Relaxed structures: F-43m ScPdSb(110) on F-43m CdTe(110)

1 cell of ScPdSb(110) on 1 of CdTe(110), with [1-10] along [1-10]; the film is strained by +3.1% and +3.1% in the plane and −2.3% along its normal. The learned potential PET-MAD placed the film on the substrate, for up to three pairs of terminations. DFT then relaxed up to 6 Å on each side of the interface, with the rest of the substrate held and the rest of the film rigid, and the same atoms of each slab alone.

The interface (10 Cd, 10 Pd, 10 Sb, 10 Sc and 10 Te atoms), relaxed in r2SCAN+rVV10:
50
Lattice="4.6152 0 0 0 6.5269 0 0 0 56" pbc="T T F"
Te 4.613 5.041 6.501
Cd 2.304 3.733 7.308
Cd 4.614 6.459 8.921
Te 2.305 1.579 9.05
Cd 2.308 3.264 11.312
Te 0 4.895 11.312
Cd 0 0 13.619
Te 2.308 1.632 13.619
Cd 2.308 3.264 15.927
Te 0 4.895 15.927
Cd 0 0 18.235
Te 2.308 1.632 18.235
Cd 2.308 3.264 20.542
Te 0 4.895 20.542
Cd 0 0 22.85
Te 2.308 1.632 22.85
Te 4.611 4.839 25.098
Cd 2.304 3.2 25.216
Cd 0 6.284 27.448
Te 2.3 1.71 27.617
Sc 4.599 1.792 29.802
Sb 4.599 4.915 29.847
Pd 2.291 3.35 29.892
Sc 2.291 5.043 31.947
Pd 4.598 0.153 31.963
Sb 2.291 1.694 31.986
Sc 4.598 1.791 34.146
Pd 2.29 3.394 34.141
Sb 4.597 4.981 34.14
Pd 4.6 0.133 36.316
Sb 2.29 1.722 36.317
Sc 2.289 5.041 36.317
Sc 4.596 1.778 38.503
Pd 2.292 3.396 38.502
Sb 4.598 4.986 38.503
Pd 4.6 0.133 40.689
Sb 2.29 1.722 40.689
Sc 2.289 5.041 40.689
Sc 4.596 1.778 42.875
Pd 2.292 3.396 42.875
Sb 4.598 4.986 42.875
Pd 4.6 0.133 45.061
Sb 2.29 1.722 45.061
Sc 2.289 5.041 45.061
Pd 2.292 3.402 47.217
Sb 4.599 4.979 47.246
Sc 4.601 1.801 47.275
Pd 4.603 0.198 49.288
Sc 2.293 5.143 49.258
Sb 2.293 1.77 49.538

The strained slab of F-43m ScPdSb(110) alone (10 Pd, 10 Sb and 10 Sc atoms), relaxed in r2SCAN+rVV10:
30
Lattice="4.6152 0 0 0 6.5269 0 0 0 33.6" pbc="T T F"
Sb 4.591 5.084 6.884
Sc 4.591 1.897 7.132
Pd 2.284 3.435 7.159
Sc 2.283 5.085 9.128
Pd 4.591 0.202 9.2
Sb 2.284 1.72 9.17
Pd 2.283 3.41 11.341
Sb 4.59 5 11.336
Sc 4.59 1.826 11.353
Pd 4.592 0.152 13.514
Sb 2.282 1.741 13.515
Sc 2.281 5.06 13.515
Sc 4.589 1.797 15.701
Pd 2.284 3.415 15.701
Sb 4.59 5.004 15.701
Pd 4.592 0.152 17.887
Sb 2.282 1.741 17.887
Sc 2.281 5.06 17.887
Sc 4.589 1.797 20.073
Pd 2.284 3.415 20.073
Sb 4.59 5.004 20.073
Pd 4.592 0.152 22.259
Sb 2.282 1.741 22.259
Sc 2.281 5.06 22.259
Pd 2.285 3.421 24.415
Sb 4.591 4.998 24.444
Sc 4.593 1.82 24.473
Pd 4.595 0.216 26.486
Sc 2.285 5.162 26.456
Sb 2.285 1.789 26.737
